Relaxed structures: Immm LiC(101) on Pnma Sb2Se3(100)

3 cells of LiC(101) on 1 of Sb2Se3(100), with [11-1] along [010]; the film is strained by +2.9% and −2.6% in the plane and +0.1% along its normal. The learned potential PET-MAD placed the film on the substrate, for up to three pairs of terminations. DFT then relaxed up to 6 Å on each side of the interface, with the rest of the substrate held and the rest of the film rigid, and the same atoms of each slab alone.

The interface (42 C, 42 Li, 16 Sb and 24 Se atoms), relaxed in r2SCAN+rVV10:
124
Lattice="3.9915 0 0 0 11.6356 0 0 0 57.6" pbc="T T F"
Se 0.994 2.22 6.654
Sb 2.986 0.526 7.526
Se 2.988 5.281 7.472
Sb 0.992 4.043 8.716
Se 0.998 10.084 8.65
Sb 2.988 7.879 9.633
Se 2.992 1.492 9.905
Se 0.994 6.416 10.736
Sb 0.993 11.212 10.979
Se 2.994 9.385 11.804
Se 0.998 3.567 12.758
Sb 2.994 5.378 13.537
Se 2.994 0.633 13.75
Se 0.998 7.304 14.639
Sb 0.998 1.996 14.92
Sb 2.994 9.64 15.639
Se 2.994 4.331 15.919
Se 0.998 11.002 16.809
Sb 0.998 6.258 17.021
Se 2.994 8.068 17.8
Se 0.998 2.251 18.755
Sb 2.994 0.44 19.534
Se 2.994 5.184 19.746
Se 0.998 10.149 20.636
Sb 0.998 3.822 20.916
Sb 2.994 7.814 21.635
Se 2.994 1.487 21.916
Se 0.998 6.451 22.805
Sb 0.998 11.196 23.017
Se 2.994 9.385 23.797
Se 1.018 3.533 24.683
Sb 3.021 5.404 25.496
Se 3.015 0.619 25.796
Se 1.019 7.26 26.566
Sb 1.023 2.127 26.888
Sb 3.014 9.951 27.646
Se 3.01 4.265 27.834
Sb 1.036 6.334 28.979
Se 1.026 11.107 28.983
Se 3.018 8.043 29.697
Li 1.354 11.269 31.917
Li 0.018 3.565 31.995
Li 2.702 7.512 32.22
C 3.269 0.441 32.51
C 3.941 1.493 32.495
C 1.936 4.341 32.49
C 2.629 5.38 32.516
C 1.287 9.26 32.677
C 0.638 8.198 32.752
Li 1.849 2.248 33.207
Li 0.526 6.128 33.294
Li 3.181 10.061 33.312
Li 3.72 0.873 34.798
Li 2.4 4.744 34.815
Li 1.05 8.636 34.918
C 1.606 1.659 35.537
C 2.292 2.7 35.511
C 0.284 5.521 35.544
C 0.981 6.556 35.579
C 2.943 9.419 35.617
C 3.601 10.477 35.559
Li 0.183 3.474 36.242
Li 2.849 7.358 36.272
Li 1.503 11.257 36.258
Li 2.07 2.099 37.82
Li 0.739 5.978 37.82
Li 3.4 9.856 37.82
C 2.047 -0.001 38.524
C 3.887 2.941 38.534
C 0.717 3.878 38.524
C 2.557 6.82 38.534
C 3.378 7.756 38.524
C 1.226 10.699 38.534
Li 3.869 0.835 39.239
Li 2.538 4.714 39.239
Li 1.208 8.592 39.239
Li 0.414 3.306 40.795
Li 3.075 7.184 40.795
Li 1.744 11.063 40.795
C 3.562 0.27 41.509
C 0.391 1.206 41.499
C 2.231 4.148 41.509
C 3.052 5.085 41.499
C 0.901 8.027 41.509
C 1.722 8.963 41.499
Li 2.213 2.042 42.214
Li 0.882 5.921 42.214
Li 3.543 9.799 42.214
Li 0.088 0.634 43.769
Li 2.749 4.513 43.769
Li 1.419 8.391 43.769
C 1.906 1.477 44.484
C 2.727 2.413 44.474
C 0.575 5.355 44.484
C 1.396 6.292 44.474
C 3.236 9.234 44.484
C 0.066 10.17 44.474
Li 0.557 3.249 45.188
Li 3.218 7.128 45.188
Li 1.887 11.006 45.188
Li 2.438 1.86 46.735
Li 1.107 5.739 46.735
Li 3.768 9.617 46.735
C 1.011 3.684 47.431
C 3.672 7.563 47.431
C 2.342 11.441 47.431
C 0.331 2.642 47.453
C 2.991 6.52 47.453
C 1.661 10.399 47.453
Li 0.239 0.584 48.16
Li 2.9 4.462 48.16
Li 1.569 8.341 48.16
Li 0.783 3.071 49.722
Li 3.444 6.949 49.722
Li 2.114 10.828 49.722
C 0.708 1 50.426
C 2.685 3.837 50.43
C 3.369 4.879 50.426
C 1.354 7.715 50.43
C 2.039 8.757 50.426
C 0.024 11.594 50.43
Li 2.642 1.745 50.947
Li 1.311 5.624 50.947
Li 3.972 9.502 50.947

The strained slab of Immm LiC(101) alone (42 C and 42 Li atoms), relaxed in r2SCAN+rVV10:
84
Lattice="3.9915 0 0 0 11.6356 0 0 0 32" pbc="T T F"
Li 0.018 3.584 6.559
Li 2.679 7.463 6.558
Li 1.348 11.341 6.558
C 3.269 0.454 7.077
C 3.946 1.501 7.054
C 1.939 4.332 7.077
C 2.616 5.38 7.053
C 0.608 8.211 7.077
C 1.285 9.258 7.054
Li 1.844 2.273 7.782
Li 0.514 6.151 7.782
Li 3.175 10.03 7.782
Li 3.715 0.867 9.344
Li 2.385 4.746 9.344
Li 1.054 8.624 9.344
C 2.287 2.694 10.04
C 0.956 6.572 10.04
C 3.617 10.451 10.04
C 1.608 1.647 10.06
C 0.277 5.526 10.06
C 2.938 9.404 10.06
Li 0.176 3.478 10.761
Li 2.837 7.356 10.761
Li 1.506 11.235 10.761
Li 2.063 2.079 12.313
Li 0.732 5.958 12.313
Li 3.393 9.836 12.313
C 3.88 2.922 13.027
C 0.71 3.858 13.018
C 2.55 6.8 13.027
C 3.371 7.737 13.018
C 1.219 10.679 13.027
C 2.04 11.615 13.018
Li 3.862 0.816 13.732
Li 2.532 4.694 13.732
Li 1.201 8.573 13.732
Li 0.407 3.286 15.288
Li 3.068 7.165 15.288
Li 1.737 11.043 15.288
C 3.555 0.25 16.002
C 0.384 1.187 15.992
C 2.224 4.129 16.002
C 3.045 5.065 15.992
C 0.894 8.007 16.002
C 1.715 8.944 15.992
Li 2.206 2.022 16.707
Li 0.875 5.901 16.707
Li 3.537 9.78 16.707
Li 0.081 0.615 18.262
Li 2.742 4.493 18.262
Li 1.412 8.372 18.262
C 1.899 1.457 18.977
C 2.72 2.393 18.967
C 0.568 5.335 18.977
C 1.389 6.272 18.967
C 3.229 9.214 18.977
C 0.059 10.15 18.967
Li 0.55 3.229 19.681
Li 3.211 7.108 19.681
Li 1.88 10.986 19.681
Li 2.431 1.841 21.228
Li 1.1 5.719 21.228
Li 3.761 9.598 21.228
C 0.324 2.622 21.946
C 1.004 3.665 21.924
C 2.985 6.5 21.946
C 3.665 7.543 21.924
C 1.654 10.379 21.946
C 2.335 11.422 21.924
Li 0.232 0.564 22.654
Li 2.893 4.443 22.654
Li 1.562 8.321 22.654
Li 0.776 3.051 24.215
Li 3.437 6.929 24.215
Li 2.107 10.808 24.215
C 0.701 0.98 24.919
C 2.678 3.817 24.923
C 3.362 4.859 24.919
C 1.347 7.696 24.923
C 2.032 8.737 24.919
C 0.017 11.574 24.923
Li 2.635 1.725 25.44
Li 1.304 5.604 25.44
Li 3.965 9.482 25.44
